Relaxed structures: Cu2SnCl6

In Cu2SnCl6, every Sn atom was replaced by Si, Ti, Zr or Pb. Each began in the structure of Cu2SnCl6, and the atoms and the lattice relaxed within its symmetry.

Cu2SiCl6 (R3), relaxed in rVV10:
{"group": "R3", "cell": {"a": 6.21, "c": 17.082}, "sites": [["Cl", "9b", 0.0121, 0.7111, 0.322], ["Cl", "9b", 0.0173, 0.3052, 0.4792], ["Cu", "3a", 0, 0, 0.1472], ["Cu", "3a", 0, 0, 0.9924], ["Si", "3a", 0, 0, 0.4013]]}

Cu2SiCl6 (R3), relaxed in HSE06+D3(BJ):
{"group": "R3", "cell": {"a": 6.127, "c": 16.806}, "sites": [["Cl", "9b", 0.0482, 0.6788, 0.344], ["Cl", "9b", 0.0491, 0.3649, 0.189], ["Cu", "3a", 0, 0, 0.0085], ["Cu", "3a", 0, 0, 0.8491], ["Si", "3a", 0, 0, 0.5991]]}

Cu2TiCl6 (R3), relaxed in rVV10:
{"group": "R3", "cell": {"a": 6.293, "c": 17.402}, "sites": [["Cl", "9b", 0.0105, 0.6998, 0.3196], ["Cl", "9b", 0.0144, 0.3151, 0.4821], ["Cu", "3a", 0, 0, 0.1489], ["Cu", "3a", 0, 0, 0.9884], ["Ti", "3a", 0, 0, 0.4019]]}

Cu2TiCl6 (R3), relaxed in HSE06+D3(BJ):
{"group": "R3", "cell": {"a": 6.216, "c": 17.077}, "sites": [["Cl", "9b", 0.0357, 0.3528, 0.1857], ["Cl", "9b", 0.0364, 0.6789, 0.3465], ["Cu", "3a", 0, 0, 0.0148], ["Cu", "3a", 0, 0, 0.8462], ["Ti", "3a", 0, 0, 0.5982]]}

Cu2ZrCl6 (R3), relaxed in rVV10:
{"group": "R3", "cell": {"a": 6.388, "c": 17.847}, "sites": [["Cl", "9b", 0.0071, 0.3572, 0.1511], ["Cl", "9b", 0.011, 0.6529, 0.9844], ["Cu", "3a", 0, 0, 0.1447], ["Cu", "3a", 0, 0, 0.9914], ["Zr", "3a", 0, 0, 0.4019]]}

Cu2ZrCl6 (R3), relaxed in HSE06+D3(BJ):
{"group": "R3", "cell": {"a": 6.331, "c": 17.588}, "sites": [["Cl", "9b", 0.0082, 0.3586, 0.1501], ["Cl", "9b", 0.0129, 0.6529, 0.9852], ["Cu", "3a", 0, 0, 0.1501], ["Cu", "3a", 0, 0, 0.9862], ["Zr", "3a", 0, 0, 0.402]]}

Cu2PbCl6 (R3), relaxed in rVV10:
{"group": "R3", "cell": {"a": 6.517, "c": 18.461}, "sites": [["Cl", "9b", 0.0056, 0.6869, 0.6487], ["Cl", "9b", 0.0094, 0.3167, 0.8204], ["Cu", "3a", 0, 0, 0.1567], ["Cu", "3a", 0, 0, 0.978], ["Pb", "3a", 0, 0, 0.4025]]}

Cu2PbCl6 (R3), relaxed in HSE06+D3(BJ):
{"group": "R3", "cell": {"a": 6.391, "c": 17.783}, "sites": [["Cl", "9b", 0.0022, 0.6539, 0.9843], ["Cl", "9b", 0.0161, 0.3369, 0.4843], ["Cu", "3a", 0, 0, 0.1519], ["Cu", "3a", 0, 0, 0.9842], ["Pb", "3a", 0, 0, 0.4022]]}

Cu2TiCl6 (R3), held on the lattice of Cu2SnCl6, relaxed in r2SCAN+D3(BJ):
{"group": "R3", "cell": {"a": 6.355, "c": 17.654}, "sites": [["Cl", "9b", 0.0034, 0.7012, 0.6783], ["Cl", "9b", 0.0307, 0.3632, 0.1868], ["Cu", "3a", 0, 0, 0.0072], ["Cu", "3a", 0, 0, 0.8547], ["Ti", "3a", 0, 0, 0.5984]]}

Cu2TiCl6 (R3), held on the lattice of Cu2SnCl6, relaxed in rVV10:
{"group": "R3", "cell": {"a": 6.426, "c": 17.785}, "sites": [["Cl", "9b", 0.0009, 0.7, 0.6789], ["Cl", "9b", 0.0322, 0.3627, 0.186], ["Cu", "3a", 0, 0, 0.0087], ["Cu", "3a", 0, 0, 0.854], ["Ti", "3a", 0, 0, 0.5982]]}

Cu2TiCl6 (R3), held on the lattice of Cu2SnCl6, relaxed in HSE06+D3(BJ):
{"group": "R3", "cell": {"a": 6.322, "c": 17.546}, "sites": [["Cl", "9b", 0.0039, 0.7027, 0.3222], ["Cl", "9b", 0.0072, 0.3049, 0.4794], ["Cu", "3a", 0, 0, 0.1495], ["Cu", "3a", 0, 0, 0.9885], ["Ti", "3a", 0, 0, 0.4017]]}
